Relaxed structures from a DFT study of an adlayer of atomic I on Al-terminated Ni2Al3(10-11)

They can include metastable forms and reference structures, such as a clean host or a free molecule. Learned potentials proposed many of the starting structures, and made any amorphous part.

A slab (Al60I3Ni30), relaxed in rev-vdW-DF2 with the first 50 atoms held:
93
Lattice="11.7163 0 0 -5.5533 10.3166 0 0 0 25" pbc="T T F"
Al 5.361 1.13 6
Al 1.908 3.193 6
Al -1.546 5.256 6
Al 6.716 7.32 6
Al 3.262 9.383 6
Al 2.685 0.572 6.107
Al 8.154 1.882 6.054
Al -0.769 2.635 6.107
Al 4.7 3.946 6.054
Al 7.493 4.698 6.107
Al 1.246 6.009 6.054
Al 4.039 6.762 6.107
Al -2.208 8.072 6.054
Al 0.585 8.825 6.107
Al 6.055 10.136 6.054
Ni 9.837 0.777 7.418
Ni 6.383 2.841 7.418
Ni 2.929 4.904 7.418
Ni -0.524 6.967 7.418
Ni -3.978 9.031 7.418
Ni 7.162 0.221 7.528
Ni 3.708 2.284 7.528
Ni 0.254 4.348 7.528
Ni -3.2 6.411 7.528
Ni 5.063 8.474 7.528
Al 2.598 0.427 8.839
Al -0.856 2.49 8.839
Al 7.407 4.553 8.839
Al 3.953 6.617 8.839
Al 0.499 8.68 8.839
Al 5.391 1.179 8.892
Al 8.184 1.932 8.946
Al 1.937 3.243 8.892
Al 4.73 3.995 8.946
Al -1.517 5.306 8.892
Al 1.276 6.059 8.946
Al 6.746 7.369 8.892
Al -2.178 8.122 8.946
Al 3.292 9.433 8.892
Al 6.085 10.185 8.946
Ni 7.074 0.074 10.257
Ni 3.62 2.138 10.257
Ni 0.166 4.201 10.257
Ni -3.287 6.264 10.257
Ni 4.975 8.328 10.257
Ni 0.945 1.582 10.366
Ni 9.207 3.645 10.366
Ni 5.753 5.708 10.366
Ni 2.299 7.771 10.366
Ni -1.155 9.835 10.366
Al 8.108 1.808 11.646
Al 2.623 0.449 11.72
Al 5.422 1.222 11.749
Al -0.842 2.542 11.737
Al 4.651 3.854 11.678
Al 7.436 4.577 11.729
Al 1.191 5.91 11.681
Al 3.967 6.637 11.706
Al 6.778 7.43 11.743
Al -2.252 7.996 11.65
Al 0.507 8.71 11.719
Al 3.324 9.493 11.711
Al 6.003 10.053 11.673
Al 1.982 3.294 11.75
Al -1.501 5.357 11.752
Ni 2.19 7.609 13.143
Ni 9.904 0.857 13.207
Ni 0.841 1.434 13.163
Ni 6.424 2.928 13.224
Ni 5.668 5.541 13.155
Ni -0.464 7.038 13.223
Ni 9.087 3.442 13.294
Ni 2.994 5.005 13.316
Ni -3.939 9.147 13.297
Ni -1.26 9.628 13.26
Al 5.344 1.13 14.43
Al 7.978 1.571 14.411
Al 1.878 3.24 14.426
Al -1.477 5.195 14.426
Al 6.661 7.362 14.419
Al -2.39 7.738 14.411
Al 3.308 9.359 14.366
Al 2.72 0.673 14.47
Al 4.068 6.817 14.463
Al -0.759 2.589 14.606
Al 4.626 3.777 14.588
Al 7.49 4.748 14.567
Al 1.152 5.892 14.607
Al 0.63 8.829 14.556
Al 5.947 10.014 14.591
I -0.455 1.119 17.006
I 6.062 4.326 16.976
I 0.968 7.436 16.981

A slab (Al60I4Ni30), relaxed in rev-vdW-DF2 with the first 50 atoms held:
94
Lattice="11.7163 0 0 -5.5533 10.3166 0 0 0 25" pbc="T T F"
Al 5.361 1.13 6
Al 1.908 3.193 6
Al -1.546 5.256 6
Al 6.716 7.32 6
Al 3.262 9.383 6
Al 2.685 0.572 6.107
Al 8.154 1.882 6.054
Al -0.769 2.635 6.107
Al 4.7 3.946 6.054
Al 7.493 4.698 6.107
Al 1.246 6.009 6.054
Al 4.039 6.762 6.107
Al -2.208 8.072 6.054
Al 0.585 8.825 6.107
Al 6.055 10.136 6.054
Ni 9.837 0.777 7.418
Ni 6.383 2.841 7.418
Ni 2.929 4.904 7.418
Ni -0.524 6.967 7.418
Ni -3.978 9.031 7.418
Ni 7.162 0.221 7.528
Ni 3.708 2.284 7.528
Ni 0.254 4.348 7.528
Ni -3.2 6.411 7.528
Ni 5.063 8.474 7.528
Al 2.598 0.427 8.839
Al -0.856 2.49 8.839
Al 7.407 4.553 8.839
Al 3.953 6.617 8.839
Al 0.499 8.68 8.839
Al 5.391 1.179 8.892
Al 8.184 1.932 8.946
Al 1.937 3.243 8.892
Al 4.73 3.995 8.946
Al -1.517 5.306 8.892
Al 1.276 6.059 8.946
Al 6.746 7.369 8.892
Al -2.178 8.122 8.946
Al 3.292 9.433 8.892
Al 6.085 10.185 8.946
Ni 7.074 0.074 10.257
Ni 3.62 2.138 10.257
Ni 0.166 4.201 10.257
Ni -3.287 6.264 10.257
Ni 4.975 8.328 10.257
Ni 0.945 1.582 10.366
Ni 9.207 3.645 10.366
Ni 5.753 5.708 10.366
Ni 2.299 7.771 10.366
Ni -1.155 9.835 10.366
Al -2.242 8.014 11.636
Al 2.633 0.472 11.746
Al 8.101 1.782 11.693
Al -0.832 2.522 11.724
Al 1.962 3.305 11.733
Al 4.637 3.851 11.693
Al 7.405 4.55 11.683
Al -1.501 5.379 11.712
Al 1.191 5.924 11.679
Al 3.97 6.652 11.724
Al 6.803 7.418 11.712
Al 0.522 8.732 11.746
Al 3.335 9.484 11.733
Al 6.006 10.047 11.679
Al 5.42 1.228 11.783
Ni 9.115 3.469 13.146
Ni 5.642 5.544 13.146
Ni 9.908 0.862 13.249
Ni 0.842 1.418 13.196
Ni 2.971 5.006 13.249
Ni -0.459 7.059 13.209
Ni 2.204 7.603 13.196
Ni -3.929 9.131 13.209
Ni 6.446 2.946 13.322
Ni -1.265 9.651 13.295
Al 1.873 3.231 14.392
Al 7.576 4.836 14.395
Al -1.455 5.211 14.357
Al 6.633 7.379 14.357
Al -2.403 7.745 14.378
Al 3.312 9.371 14.392
Al 5.368 1.14 14.467
Al 2.671 0.606 14.601
Al 8.077 1.702 14.605
Al -0.8 2.631 14.585
Al 4.579 3.792 14.605
Al 1.143 5.88 14.602
Al 4.051 6.732 14.585
Al 0.622 8.829 14.601
Al 5.99 9.983 14.602
I 1.308 0.088 16.991
I 9.4 2.368 16.982
I 4.537 5.273 16.982
I 0.812 7.384 16.991

A slab (Al60I4Ni30), relaxed in rev-vdW-DF2 with the first 50 atoms held:
94
Lattice="11.7163 0 0 -5.5533 10.3166 0 0 0 25" pbc="T T F"
Al 5.361 1.13 6
Al 1.908 3.193 6
Al -1.546 5.256 6
Al 6.716 7.32 6
Al 3.262 9.383 6
Al 2.685 0.572 6.107
Al 8.154 1.882 6.054
Al -0.769 2.635 6.107
Al 4.7 3.946 6.054
Al 7.493 4.698 6.107
Al 1.246 6.009 6.054
Al 4.039 6.762 6.107
Al -2.208 8.072 6.054
Al 0.585 8.825 6.107
Al 6.055 10.136 6.054
Ni 9.837 0.777 7.418
Ni 6.383 2.841 7.418
Ni 2.929 4.904 7.418
Ni -0.524 6.967 7.418
Ni -3.978 9.031 7.418
Ni 7.162 0.221 7.528
Ni 3.708 2.284 7.528
Ni 0.254 4.348 7.528
Ni -3.2 6.411 7.528
Ni 5.063 8.474 7.528
Al 2.598 0.427 8.839
Al -0.856 2.49 8.839
Al 7.407 4.553 8.839
Al 3.953 6.617 8.839
Al 0.499 8.68 8.839
Al 5.391 1.179 8.892
Al 8.184 1.932 8.946
Al 1.937 3.243 8.892
Al 4.73 3.995 8.946
Al -1.517 5.306 8.892
Al 1.276 6.059 8.946
Al 6.746 7.369 8.892
Al -2.178 8.122 8.946
Al 3.292 9.433 8.892
Al 6.085 10.185 8.946
Ni 7.074 0.074 10.257
Ni 3.62 2.138 10.257
Ni 0.166 4.201 10.257
Ni -3.287 6.264 10.257
Ni 4.975 8.328 10.257
Ni 0.945 1.582 10.366
Ni 9.207 3.645 10.366
Ni 5.753 5.708 10.366
Ni 2.299 7.771 10.366
Ni -1.155 9.835 10.366
Al 1.203 5.945 11.643
Al 2.621 0.471 11.738
Al 8.103 1.78 11.692
Al -0.84 2.508 11.713
Al 1.957 3.311 11.721
Al 4.645 3.855 11.684
Al 7.413 4.567 11.697
Al -1.478 5.367 11.707
Al 3.965 6.665 11.734
Al 6.797 7.42 11.725
Al -2.255 7.995 11.672
Al 0.533 8.727 11.747
Al 6.008 10.038 11.687
Al 5.423 1.239 11.756
Al 3.328 9.475 11.761
Ni 9.11 3.477 13.133
Ni 0.834 1.41 13.19
Ni 2.994 4.99 13.214
Ni 5.643 5.556 13.151
Ni -0.478 7.067 13.2
Ni -3.904 9.12 13.244
Ni -1.253 9.677 13.205
Ni 9.904 0.861 13.259
Ni 6.444 2.947 13.313
Ni 2.186 7.582 13.29
Al 5.352 1.157 14.428
Al 1.955 3.164 14.375
Al 7.533 4.783 14.44
Al -1.578 5.283 14.358
Al 1.064 5.704 14.401
Al 6.717 7.347 14.381
Al 3.274 9.386 14.433
Al -0.776 2.69 14.54
Al 2.665 0.576 14.6
Al 8.081 1.72 14.607
Al 4.597 3.814 14.604
Al 4.069 6.753 14.589
Al -2.283 7.898 14.578
Al 0.571 8.844 14.606
Al 5.976 9.963 14.607
I 1.219 0.191 16.987
I 9.402 2.459 16.96
I 4.4 5.306 16.988
I -0.768 8.272 16.983

A slab (Al60I4Ni30), relaxed in rev-vdW-DF2 with the first 50 atoms held:
94
Lattice="11.7163 0 0 -5.5533 10.3166 0 0 0 25" pbc="T T F"
Al 5.361 1.13 6
Al 1.908 3.193 6
Al -1.546 5.256 6
Al 6.716 7.32 6
Al 3.262 9.383 6
Al 2.685 0.572 6.107
Al 8.154 1.882 6.054
Al -0.769 2.635 6.107
Al 4.7 3.946 6.054
Al 7.493 4.698 6.107
Al 1.246 6.009 6.054
Al 4.039 6.762 6.107
Al -2.208 8.072 6.054
Al 0.585 8.825 6.107
Al 6.055 10.136 6.054
Ni 9.837 0.777 7.418
Ni 6.383 2.841 7.418
Ni 2.929 4.904 7.418
Ni -0.524 6.967 7.418
Ni -3.978 9.031 7.418
Ni 7.162 0.221 7.528
Ni 3.708 2.284 7.528
Ni 0.254 4.348 7.528
Ni -3.2 6.411 7.528
Ni 5.063 8.474 7.528
Al 2.598 0.427 8.839
Al -0.856 2.49 8.839
Al 7.407 4.553 8.839
Al 3.953 6.617 8.839
Al 0.499 8.68 8.839
Al 5.391 1.179 8.892
Al 8.184 1.932 8.946
Al 1.937 3.243 8.892
Al 4.73 3.995 8.946
Al -1.517 5.306 8.892
Al 1.276 6.059 8.946
Al 6.746 7.369 8.892
Al -2.178 8.122 8.946
Al 3.292 9.433 8.892
Al 6.085 10.185 8.946
Ni 7.074 0.074 10.257
Ni 3.62 2.138 10.257
Ni 0.166 4.201 10.257
Ni -3.287 6.264 10.257
Ni 4.975 8.328 10.257
Ni 0.945 1.582 10.366
Ni 9.207 3.645 10.366
Ni 5.753 5.708 10.366
Ni 2.299 7.771 10.366
Ni -1.155 9.835 10.366
Al 6.009 10.069 11.647
Al 2.599 0.451 11.707
Al 5.425 1.244 11.717
Al 8.099 1.801 11.674
Al -0.83 2.533 11.736
Al 4.653 3.861 11.681
Al 7.428 4.601 11.738
Al -1.477 5.361 11.732
Al 1.2 5.906 11.687
Al 3.967 6.644 11.725
Al 6.771 7.436 11.748
Al -2.256 7.976 11.687
Al 0.519 8.708 11.717
Al 3.332 9.488 11.714
Al 1.981 3.279 11.76
Ni -1.246 9.676 13.139
Ni 9.876 0.874 13.2
Ni 6.456 2.934 13.235
Ni 9.106 3.483 13.195
Ni 5.645 5.546 13.2
Ni -0.46 7.056 13.249
Ni 2.184 7.603 13.172
Ni 0.816 1.402 13.256
Ni 2.999 4.988 13.258
Ni -3.899 9.129 13.292
Al 2.771 0.685 14.443
Al 5.437 1.119 14.369
Al 1.873 3.229 14.432
Al -1.548 5.276 14.391
Al 6.782 7.287 14.416
Al 3.16 9.435 14.361
Al 5.84 9.816 14.399
Al 8.095 1.735 14.594
Al -0.793 2.647 14.592
Al 4.615 3.748 14.585
Al 7.476 4.699 14.6
Al 1.169 5.849 14.605
Al 4.04 6.831 14.554
Al -2.268 7.922 14.605
Al 0.539 8.826 14.573
I 9.638 2.112 16.989
I 6.036 4.244 16.978
I 2.592 6.494 16.959
I -1.034 8.603 16.99

A slab (Al60I4Ni30), relaxed in rev-vdW-DF2 with the first 50 atoms held:
94
Lattice="11.7163 0 0 -5.5533 10.3166 0 0 0 25" pbc="T T F"
Al 5.361 1.13 6
Al 1.908 3.193 6
Al -1.546 5.256 6
Al 6.716 7.32 6
Al 3.262 9.383 6
Al 2.685 0.572 6.107
Al 8.154 1.882 6.054
Al -0.769 2.635 6.107
Al 4.7 3.946 6.054
Al 7.493 4.698 6.107
Al 1.246 6.009 6.054
Al 4.039 6.762 6.107
Al -2.208 8.072 6.054
Al 0.585 8.825 6.107
Al 6.055 10.136 6.054
Ni 9.837 0.777 7.418
Ni 6.383 2.841 7.418
Ni 2.929 4.904 7.418
Ni -0.524 6.967 7.418
Ni -3.978 9.031 7.418
Ni 7.162 0.221 7.528
Ni 3.708 2.284 7.528
Ni 0.254 4.348 7.528
Ni -3.2 6.411 7.528
Ni 5.063 8.474 7.528
Al 2.598 0.427 8.839
Al -0.856 2.49 8.839
Al 7.407 4.553 8.839
Al 3.953 6.617 8.839
Al 0.499 8.68 8.839
Al 5.391 1.179 8.892
Al 8.184 1.932 8.946
Al 1.937 3.243 8.892
Al 4.73 3.995 8.946
Al -1.517 5.306 8.892
Al 1.276 6.059 8.946
Al 6.746 7.369 8.892
Al -2.178 8.122 8.946
Al 3.292 9.433 8.892
Al 6.085 10.185 8.946
Ni 7.074 0.074 10.257
Ni 3.62 2.138 10.257
Ni 0.166 4.201 10.257
Ni -3.287 6.264 10.257
Ni 4.975 8.328 10.257
Ni 0.945 1.582 10.366
Ni 9.207 3.645 10.366
Ni 5.753 5.708 10.366
Ni 2.299 7.771 10.366
Ni -1.155 9.835 10.366
Al 1.203 5.945 11.643
Al 2.621 0.471 11.738
Al 8.103 1.78 11.692
Al -0.84 2.508 11.712
Al 1.957 3.311 11.72
Al 4.645 3.855 11.683
Al 7.413 4.568 11.697
Al -1.478 5.367 11.707
Al 3.965 6.666 11.735
Al 6.796 7.42 11.725
Al -2.255 7.994 11.672
Al 0.533 8.727 11.748
Al 6.007 10.039 11.687
Al 5.423 1.239 11.756
Al 3.328 9.475 11.761
Ni 9.11 3.477 13.134
Ni 0.833 1.409 13.19
Ni 2.993 4.989 13.212
Ni 5.643 5.555 13.152
Ni -0.479 7.067 13.2
Ni -3.905 9.12 13.244
Ni -1.254 9.676 13.206
Ni 9.903 0.862 13.259
Ni 6.444 2.947 13.313
Ni 2.186 7.581 13.291
Al 5.353 1.155 14.428
Al 1.954 3.164 14.374
Al 7.532 4.783 14.44
Al -1.579 5.284 14.358
Al 1.063 5.703 14.4
Al 6.716 7.348 14.381
Al 3.274 9.385 14.433
Al -0.776 2.69 14.539
Al 2.663 0.576 14.6
Al 8.082 1.72 14.606
Al 4.595 3.812 14.601
Al 4.067 6.751 14.59
Al -2.285 7.897 14.578
Al 0.571 8.843 14.608
Al 5.975 9.962 14.605
I 1.213 0.186 16.986
I 9.399 2.459 16.959
I 4.398 5.299 16.988
I -0.776 8.268 16.985

A slab (Al60I5Ni30), relaxed in rev-vdW-DF2 with the first 50 atoms held:
95
Lattice="11.7163 0 0 -5.5533 10.3166 0 0 0 25" pbc="T T F"
Al 5.361 1.13 6
Al 1.908 3.193 6
Al -1.546 5.256 6
Al 6.716 7.32 6
Al 3.262 9.383 6
Al 2.685 0.572 6.107
Al 8.154 1.882 6.054
Al -0.769 2.635 6.107
Al 4.7 3.946 6.054
Al 7.493 4.698 6.107
Al 1.246 6.009 6.054
Al 4.039 6.762 6.107
Al -2.208 8.072 6.054
Al 0.585 8.825 6.107
Al 6.055 10.136 6.054
Ni 9.837 0.777 7.418
Ni 6.383 2.841 7.418
Ni 2.929 4.904 7.418
Ni -0.524 6.967 7.418
Ni -3.978 9.031 7.418
Ni 7.162 0.221 7.528
Ni 3.708 2.284 7.528
Ni 0.254 4.348 7.528
Ni -3.2 6.411 7.528
Ni 5.063 8.474 7.528
Al 2.598 0.427 8.839
Al -0.856 2.49 8.839
Al 7.407 4.553 8.839
Al 3.953 6.617 8.839
Al 0.499 8.68 8.839
Al 5.391 1.179 8.892
Al 8.184 1.932 8.946
Al 1.937 3.243 8.892
Al 4.73 3.995 8.946
Al -1.517 5.306 8.892
Al 1.276 6.059 8.946
Al 6.746 7.369 8.892
Al -2.178 8.122 8.946
Al 3.292 9.433 8.892
Al 6.085 10.185 8.946
Ni 7.074 0.074 10.257
Ni 3.62 2.138 10.257
Ni 0.166 4.201 10.257
Ni -3.287 6.264 10.257
Ni 4.975 8.328 10.257
Ni 0.945 1.582 10.366
Ni 9.207 3.645 10.366
Ni 5.753 5.708 10.366
Ni 2.299 7.771 10.366
Ni -1.155 9.835 10.366
Al 2.616 0.468 11.729
Al 5.432 1.239 11.726
Al 8.108 1.794 11.684
Al -0.838 2.531 11.729
Al 1.978 3.302 11.726
Al 4.655 3.857 11.684
Al 7.425 4.594 11.729
Al -1.476 5.365 11.726
Al 1.201 5.921 11.684
Al 3.971 6.658 11.729
Al 6.786 7.429 11.726
Al -2.253 7.984 11.684
Al 0.517 8.721 11.729
Al 3.332 9.492 11.726
Al 6.009 10.047 11.684
Ni 9.909 0.871 13.236
Ni 0.837 1.424 13.181
Ni 6.455 2.934 13.236
Ni 9.098 3.487 13.181
Ni 3.001 4.998 13.235
Ni 5.645 5.55 13.181
Ni -0.452 7.061 13.236
Ni 2.191 7.614 13.182
Ni -3.907 9.124 13.236
Ni -1.263 9.677 13.181
Al 5.364 1.151 14.377
Al 1.912 3.214 14.377
Al -1.543 5.277 14.377
Al 6.72 7.34 14.377
Al 3.266 9.403 14.377
Al 2.67 0.603 14.577
Al 8.075 1.708 14.591
Al -0.783 2.667 14.577
Al 4.621 3.773 14.591
Al 7.479 4.73 14.577
Al 1.168 5.835 14.591
Al 4.025 6.793 14.576
Al -2.287 7.899 14.591
Al 0.571 8.857 14.577
Al 5.976 9.962 14.591
I 1.228 0.21 16.958
I 9.491 2.273 16.958
I 6.038 4.337 16.958
I 2.583 6.4 16.958
I -0.87 8.464 16.958

A slab (Al60I5Ni30), relaxed in rev-vdW-DF2 with the first 50 atoms held:
95
Lattice="11.7163 0 0 -5.5533 10.3166 0 0 0 25" pbc="T T F"
Al 5.361 1.13 6
Al 1.908 3.193 6
Al -1.546 5.256 6
Al 6.716 7.32 6
Al 3.262 9.383 6
Al 2.685 0.572 6.107
Al 8.154 1.882 6.054
Al -0.769 2.635 6.107
Al 4.7 3.946 6.054
Al 7.493 4.698 6.107
Al 1.246 6.009 6.054
Al 4.039 6.762 6.107
Al -2.208 8.072 6.054
Al 0.585 8.825 6.107
Al 6.055 10.136 6.054
Ni 9.837 0.777 7.418
Ni 6.383 2.841 7.418
Ni 2.929 4.904 7.418
Ni -0.524 6.967 7.418
Ni -3.978 9.031 7.418
Ni 7.162 0.221 7.528
Ni 3.708 2.284 7.528
Ni 0.254 4.348 7.528
Ni -3.2 6.411 7.528
Ni 5.063 8.474 7.528
Al 2.598 0.427 8.839
Al -0.856 2.49 8.839
Al 7.407 4.553 8.839
Al 3.953 6.617 8.839
Al 0.499 8.68 8.839
Al 5.391 1.179 8.892
Al 8.184 1.932 8.946
Al 1.937 3.243 8.892
Al 4.73 3.995 8.946
Al -1.517 5.306 8.892
Al 1.276 6.059 8.946
Al 6.746 7.369 8.892
Al -2.178 8.122 8.946
Al 3.292 9.433 8.892
Al 6.085 10.185 8.946
Ni 7.074 0.074 10.257
Ni 3.62 2.138 10.257
Ni 0.166 4.201 10.257
Ni -3.287 6.264 10.257
Ni 4.975 8.328 10.257
Ni 0.945 1.582 10.366
Ni 9.207 3.645 10.366
Ni 5.753 5.708 10.366
Ni 2.299 7.771 10.366
Ni -1.155 9.835 10.366
Al 4.654 3.873 11.64
Al 2.609 0.455 11.731
Al 5.417 1.242 11.749
Al 8.107 1.789 11.689
Al -0.839 2.526 11.728
Al 1.976 3.293 11.716
Al 7.42 4.586 11.723
Al -1.468 5.373 11.699
Al 1.2 5.923 11.665
Al 3.973 6.662 11.726
Al -2.253 7.991 11.677
Al 0.525 8.734 11.729
Al 3.334 9.492 11.727
Al 6.01 10.034 11.691
Al 6.793 7.413 11.755
Ni 9.904 0.864 13.246
Ni 0.827 1.417 13.178
Ni 9.1 3.486 13.175
Ni 2.967 4.993 13.188
Ni 5.641 5.544 13.198
Ni -0.43 7.068 13.201
Ni 2.199 7.609 13.182
Ni -1.259 9.675 13.187
Ni 6.458 2.929 13.282
Ni -3.913 9.108 13.264
Al -1.507 5.281 14.334
Al 5.406 1.106 14.416
Al 1.821 3.236 14.367
Al 4.505 3.661 14.4
Al 3.286 9.38 14.38
Al 7.503 4.737 14.521
Al 6.654 7.36 14.469
Al 2.68 0.622 14.563
Al 8.087 1.704 14.608
Al -0.817 2.651 14.587
Al 1.173 5.849 14.578
Al 4.005 6.745 14.573
Al -2.276 7.871 14.555
Al 0.574 8.832 14.59
Al 5.986 9.986 14.613
I 1.259 0.26 16.965
I 9.403 2.282 16.986
I 7.06 5.771 16.983
I 2.703 6.247 16.964
I -0.848 8.371 16.956

A slab (Al60I5Ni30), relaxed in rev-vdW-DF2 with the first 50 atoms held:
95
Lattice="11.7163 0 0 -5.5533 10.3166 0 0 0 25" pbc="T T F"
Al 5.361 1.13 6
Al 1.908 3.193 6
Al -1.546 5.256 6
Al 6.716 7.32 6
Al 3.262 9.383 6
Al 2.685 0.572 6.107
Al 8.154 1.882 6.054
Al -0.769 2.635 6.107
Al 4.7 3.946 6.054
Al 7.493 4.698 6.107
Al 1.246 6.009 6.054
Al 4.039 6.762 6.107
Al -2.208 8.072 6.054
Al 0.585 8.825 6.107
Al 6.055 10.136 6.054
Ni 9.837 0.777 7.418
Ni 6.383 2.841 7.418
Ni 2.929 4.904 7.418
Ni -0.524 6.967 7.418
Ni -3.978 9.031 7.418
Ni 7.162 0.221 7.528
Ni 3.708 2.284 7.528
Ni 0.254 4.348 7.528
Ni -3.2 6.411 7.528
Ni 5.063 8.474 7.528
Al 2.598 0.427 8.839
Al -0.856 2.49 8.839
Al 7.407 4.553 8.839
Al 3.953 6.617 8.839
Al 0.499 8.68 8.839
Al 5.391 1.179 8.892
Al 8.184 1.932 8.946
Al 1.937 3.243 8.892
Al 4.73 3.995 8.946
Al -1.517 5.306 8.892
Al 1.276 6.059 8.946
Al 6.746 7.369 8.892
Al -2.178 8.122 8.946
Al 3.292 9.433 8.892
Al 6.085 10.185 8.946
Ni 7.074 0.074 10.257
Ni 3.62 2.138 10.257
Ni 0.166 4.201 10.257
Ni -3.287 6.264 10.257
Ni 4.975 8.328 10.257
Ni 0.945 1.582 10.366
Ni 9.207 3.645 10.366
Ni 5.753 5.708 10.366
Ni 2.299 7.771 10.366
Ni -1.155 9.835 10.366
Al 8.122 1.828 11.626
Al 2.62 0.466 11.731
Al 5.46 1.241 11.684
Al -0.834 2.527 11.738
Al 1.981 3.295 11.726
Al 4.651 3.857 11.677
Al 7.429 4.59 11.738
Al 1.195 5.909 11.688
Al 3.977 6.655 11.731
Al 6.771 7.433 11.726
Al -2.271 7.981 11.688
Al 0.499 8.681 11.685
Al 3.313 9.523 11.683
Al 6.001 10.05 11.677
Al -1.49 5.351 11.782
Ni 9.897 0.863 13.216
Ni 0.859 1.413 13.194
Ni 6.431 2.934 13.217
Ni 3.002 4.977 13.245
Ni 5.646 5.553 13.194
Ni 2.197 7.601 13.165
Ni -3.948 9.129 13.245
Ni -1.256 9.665 13.166
Ni 9.11 3.483 13.262
Ni -0.478 7.046 13.314
Al 5.202 1.239 14.316
Al 3.434 9.294 14.315
Al 8.017 1.652 14.377
Al 2.014 3.141 14.38
Al 6.62 7.388 14.38
Al 0.6 8.848 14.414
Al -1.546 5.256 14.478
Al 2.676 0.488 14.618
Al -0.711 2.66 14.587
Al 4.669 3.833 14.623
Al 7.489 4.762 14.586
Al 1.153 5.777 14.592
Al 3.969 6.714 14.618
Al -2.367 7.879 14.591
Al 5.97 10.054 14.622
I 1.447 10.275 16.669
I -0.524 1.246 17.001
I 6.156 4.259 17
I 2.474 6.316 17.002
I -2.521 9.297 17.001

A slab (Al60I5Ni30), relaxed in rev-vdW-DF2 with the first 50 atoms held:
95
Lattice="11.7163 0 0 -5.5533 10.3166 0 0 0 25" pbc="T T F"
Al 5.361 1.13 6
Al 1.908 3.193 6
Al -1.546 5.256 6
Al 6.716 7.32 6
Al 3.262 9.383 6
Al 2.685 0.572 6.107
Al 8.154 1.882 6.054
Al -0.769 2.635 6.107
Al 4.7 3.946 6.054
Al 7.493 4.698 6.107
Al 1.246 6.009 6.054
Al 4.039 6.762 6.107
Al -2.208 8.072 6.054
Al 0.585 8.825 6.107
Al 6.055 10.136 6.054
Ni 9.837 0.777 7.418
Ni 6.383 2.841 7.418
Ni 2.929 4.904 7.418
Ni -0.524 6.967 7.418
Ni -3.978 9.031 7.418
Ni 7.162 0.221 7.528
Ni 3.708 2.284 7.528
Ni 0.254 4.348 7.528
Ni -3.2 6.411 7.528
Ni 5.063 8.474 7.528
Al 2.598 0.427 8.839
Al -0.856 2.49 8.839
Al 7.407 4.553 8.839
Al 3.953 6.617 8.839
Al 0.499 8.68 8.839
Al 5.391 1.179 8.892
Al 8.184 1.932 8.946
Al 1.937 3.243 8.892
Al 4.73 3.995 8.946
Al -1.517 5.306 8.892
Al 1.276 6.059 8.946
Al 6.746 7.369 8.892
Al -2.178 8.122 8.946
Al 3.292 9.433 8.892
Al 6.085 10.185 8.946
Ni 7.074 0.074 10.257
Ni 3.62 2.138 10.257
Ni 0.166 4.201 10.257
Ni -3.287 6.264 10.257
Ni 4.975 8.328 10.257
Ni 0.945 1.582 10.366
Ni 9.207 3.645 10.366
Ni 5.753 5.708 10.366
Ni 2.299 7.771 10.366
Ni -1.155 9.835 10.366
Al 4.655 3.866 11.648
Al 1.203 5.934 11.63
Al 2.617 0.471 11.73
Al 5.419 1.239 11.749
Al 8.11 1.776 11.694
Al -0.844 2.518 11.734
Al 1.963 3.295 11.748
Al 7.421 4.584 11.726
Al -1.468 5.365 11.686
Al 3.969 6.654 11.721
Al 6.796 7.425 11.723
Al -2.257 7.993 11.658
Al 0.523 8.736 11.722
Al 6.01 10.045 11.683
Al 3.34 9.477 11.752
Ni 0.83 1.417 13.191
Ni 9.091 3.476 13.177
Ni 5.641 5.54 13.187
Ni -0.467 7.063 13.151
Ni 2.193 7.608 13.188
Ni -3.895 9.123 13.216
Ni -1.261 9.667 13.186
Ni 9.898 0.846 13.271
Ni 6.458 2.915 13.281
Ni 2.976 4.994 13.251
Al -1.594 5.3 14.319
Al 5.43 1.077 14.414
Al 1.867 3.195 14.422
Al 4.536 3.657 14.425
Al 1.058 5.761 14.4
Al 6.71 7.349 14.408
Al 7.47 4.713 14.541
Al 4.035 6.779 14.526
Al -2.292 7.871 14.54
Al 3.195 9.411 14.466
Al 2.68 0.591 14.577
Al 8.1 1.731 14.63
Al -0.806 2.664 14.581
Al 0.536 8.775 14.583
Al 5.985 9.937 14.572
I 1.277 0.157 16.958
I 9.474 2.279 16.989
I 6.997 5.577 17.012
I 3.497 7.806 16.983
I -0.793 8.242 16.952
